Relaxed surfaces of Rh3Ni (P63/mmc)

Miller indices refer to the conventional cell with roughly a = 5.3 Å, c = 4.3 Å. A slab's termination, or an adsorbate's site, needn't be the most stable one. Unless it was free, the lattice is the bulk crystal's, which may come from another functional.

A (10-10) slab (6 Ni and 18 Rh atoms, net moment 20.7 μB), relaxed in r2SCAN:
24
Lattice="4.2919 0 0 0 5.3245 0 0 0 26.6793" pbc="T T F"
Rh 3.219 2.662 7.266
Ni 3.219 0 7.356
Rh 1.073 1.294 7.918
Rh 1.073 4.03 7.918
Rh 3.219 1.311 9.53
Rh 3.219 4.013 9.53
Ni 1.073 0 10.263
Rh 1.073 2.662 10.265
Rh 3.219 0 11.797
Ni 3.219 2.662 11.819
Rh 1.073 1.349 12.547
Rh 1.073 3.975 12.547
Rh 3.219 1.349 14.132
Rh 3.219 3.975 14.132
Rh 1.073 0 14.882
Ni 1.073 2.662 14.861
Ni 3.219 0 16.416
Rh 3.219 2.662 16.415
Rh 1.073 1.311 17.149
Rh 1.073 4.013 17.149
Rh 3.219 1.294 18.761
Rh 3.219 4.03 18.761
Ni 1.073 0 19.323
Rh 1.073 2.662 19.413

A (10-10) slab (6 Ni and 18 Rh atoms, net moment 19.9 μB), relaxed in r2SCAN:
24
Lattice="4.2919 0 0 0 5.3245 0 0 0 26.615" pbc="T T F"
Rh 3.219 1.312 7.298
Rh 3.219 4.012 7.298
Rh 1.073 0 7.89
Ni 1.073 2.662 7.943
Ni 3.219 0 9.484
Rh 3.219 2.662 9.472
Rh 1.073 1.304 10.21
Rh 1.073 4.02 10.21
Rh 3.219 1.314 11.794
Rh 3.219 4.011 11.794
Ni 1.073 0 12.523
Rh 1.073 2.662 12.544
Rh 3.219 0 14.071
Ni 3.219 2.662 14.092
Rh 1.073 1.349 14.821
Rh 1.073 3.976 14.821
Rh 3.219 1.358 16.405
Rh 3.219 3.967 16.405
Rh 1.073 0 17.143
Ni 1.073 2.662 17.131
Ni 3.219 0 18.672
Rh 3.219 2.662 18.725
Rh 1.073 1.35 19.317
Rh 1.073 3.974 19.317

A (0001) slab (6 Ni and 18 Rh atoms, net moment 20 μB), relaxed in r2SCAN:
24
Lattice="5.3245 0 0 -2.6623 4.6112 0 0 0 25.0697" pbc="T T F"
Rh 0 1.543 7.202
Ni 2.662 1.537 7.234
Rh -1.326 3.84 7.202
Rh 1.326 3.84 7.202
Rh 1.347 0.778 9.323
Rh 3.978 0.778 9.323
Ni 0 3.074 9.303
Rh 2.662 3.056 9.323
Ni 2.662 1.537 11.47
Rh 0 1.557 11.465
Rh -1.314 3.833 11.465
Rh 1.314 3.833 11.465
Rh 1.348 0.779 13.605
Rh 3.976 0.779 13.605
Ni 0 3.074 13.6
Rh 2.662 3.054 13.605
Rh 0 1.555 15.746
Rh -1.315 3.834 15.746
Rh 1.315 3.834 15.746
Ni 2.662 1.537 15.767
Ni 0 3.074 17.835
Rh 1.336 0.772 17.868
Rh 3.988 0.772 17.868
Rh 2.662 3.068 17.868

A (20-21) slab (12 Ni and 36 Rh atoms, net moment 41 μB), relaxed in r2SCAN:
48
Lattice="5.3245 0 0 2.6623 9.7439 0 0 0 24.8527" pbc="T T F"
Rh 5.325 3.986 7.224
Rh 3.96 8.854 7.241
Rh 6.689 8.854 7.241
Ni 2.662 4.009 7.301
Rh 2.662 1.368 7.482
Rh 3.993 6.204 7.528
Rh 6.656 6.204 7.528
Ni 5.325 1.334 7.589
Rh 1.312 2.895 9.187
Rh 4.012 2.895 9.187
Ni 2.662 7.773 9.216
Rh 5.325 7.758 9.217
Ni 5.325 5.142 9.514
Rh 2.662 5.177 9.529
Rh 1.317 0.276 9.558
Rh 4.007 0.276 9.558
Rh 4.014 6.691 11.233
Rh 6.635 6.691 11.233
Rh 2.662 1.808 11.262
Ni 5.325 1.812 11.252
Rh 1.314 4.063 11.585
Rh 4.01 4.063 11.585
Ni 5.325 8.944 11.593
Rh 2.662 8.952 11.571
Rh 1.348 0.733 13.268
Rh 3.976 0.733 13.268
Rh 2.662 5.588 13.281
Ni 5.325 5.596 13.26
Ni 2.662 2.984 13.601
Rh 5.325 2.988 13.591
Rh 4.014 7.849 13.62
Rh 6.635 7.849 13.62
Rh 1.345 4.52 15.294
Rh 3.98 4.52 15.294
Rh 2.662 9.363 15.323
Ni 5.325 9.398 15.339
Ni 2.662 6.767 15.637
Rh 5.325 6.783 15.636
Rh 1.35 1.901 15.666
Rh 3.975 1.901 15.666
Ni 2.662 3.463 17.264
Rh 3.993 8.336 17.325
Rh 6.656 8.336 17.325
Rh 5.325 3.428 17.371
Rh 2.662 0.81 17.629
Ni 5.325 0.788 17.552
Rh 3.96 5.686 17.612
Rh 6.689 5.686 17.612

A (10-11) slab (8 Ni and 24 Rh atoms, net moment 27.4 μB), relaxed in r2SCAN:
32
Lattice="5.3245 0 0 2.6623 6.2995 0 0 0 26.3829" pbc="T T F"
Rh 2.662 5.939 7.294
Ni 5.325 5.927 7.359
Rh 1.338 1.637 8.234
Rh 3.986 1.637 8.234
Rh 3.976 4.205 8.703
Rh 6.673 4.205 8.703
Ni 2.662 6.243 9.778
Rh 5.325 6.26 9.777
Ni 2.662 2.541 10.313
Rh 5.325 2.521 10.322
Rh 3.976 4.541 11.354
Rh 6.673 4.541 11.354
Rh 1.311 0.845 11.884
Rh 4.014 0.845 11.884
Rh 2.662 2.878 12.925
Ni 5.325 2.876 12.941
Ni 2.662 5.445 13.442
Rh 5.325 5.443 13.458
Rh 1.311 1.176 14.499
Rh 4.014 1.176 14.499
Rh 4.01 3.78 15.029
Rh 6.639 3.78 15.029
Rh 2.662 5.8 16.061
Ni 5.325 5.781 16.069
Rh 2.662 2.061 16.606
Ni 5.325 2.078 16.605
Rh 4.011 4.116 17.68
Rh 6.638 4.116 17.68
Rh 1.338 0.385 18.148
Rh 3.986 0.385 18.148
Ni 2.662 2.394 19.024
Rh 5.325 2.382 19.089

A (30-31) slab (16 Ni and 48 Rh atoms, net moment 55 μB), relaxed in r2SCAN:
64
Lattice="5.3245 0 0 2.6623 13.6765 0 0 0 25.2332" pbc="T T F"
Rh 2.662 1.924 7.255
Ni 5.325 1.914 7.344
Rh 3.956 13.344 7.267
Rh 6.693 13.344 7.267
Rh 3.989 10.781 7.945
Rh 6.66 10.781 7.945
Ni 2.662 8.589 8.047
Rh 5.325 8.551 7.972
Rh 1.298 3.77 8.583
Rh 4.027 3.77 8.583
Rh 2.662 6.029 8.601
Ni 5.325 5.998 8.705
Rh 1.312 1.185 9.389
Rh 4.012 1.185 9.389
Ni 2.662 12.588 9.378
Rh 5.325 12.57 9.382
Rh 4.014 7.776 10.079
Rh 6.635 7.776 10.079
Ni 5.325 10.037 10.071
Rh 2.662 10.069 10.083
Rh 2.662 2.975 10.784
Ni 5.325 2.98 10.792
Rh 1.319 5.253 10.807
Rh 4.006 5.253 10.807
Ni 2.662 0.439 11.544
Rh 5.325 0.437 11.526
Rh 4.016 11.831 11.526
Rh 6.633 11.831 11.526
Rh 2.662 7.005 12.286
Ni 5.325 7.015 12.268
Rh 4.009 9.284 12.292
Rh 6.64 9.284 12.292
Rh 1.347 2.214 12.941
Rh 3.978 2.214 12.941
Rh 5.325 4.493 12.947
Ni 2.662 4.483 12.965
Rh 2.662 11.062 13.707
Ni 5.325 11.059 13.689
Rh 4.016 13.344 13.707
Rh 6.633 13.344 13.707
Rh 1.344 6.246 14.426
Rh 3.981 6.246 14.426
Ni 2.662 8.518 14.441
Rh 5.325 8.523 14.45
Rh 5.325 1.429 15.15
Ni 2.662 1.461 15.162
Rh 1.352 3.722 15.154
Rh 3.972 3.722 15.154
Rh 3.975 10.313 15.845
Rh 6.674 10.313 15.845
Ni 2.662 12.587 15.855
Rh 5.325 12.605 15.851
Ni 2.662 5.5 16.529
Rh 5.325 5.469 16.632
Rh 3.96 7.729 16.65
Rh 6.689 7.729 16.65
Ni 5.325 2.909 17.187
Rh 1.327 0.718 17.288
Rh 3.998 0.718 17.288
Rh 2.662 2.947 17.262
Ni 2.662 9.584 17.889
Rh 5.325 9.574 17.978
Rh 3.956 11.831 17.966
Rh 6.693 11.831 17.966
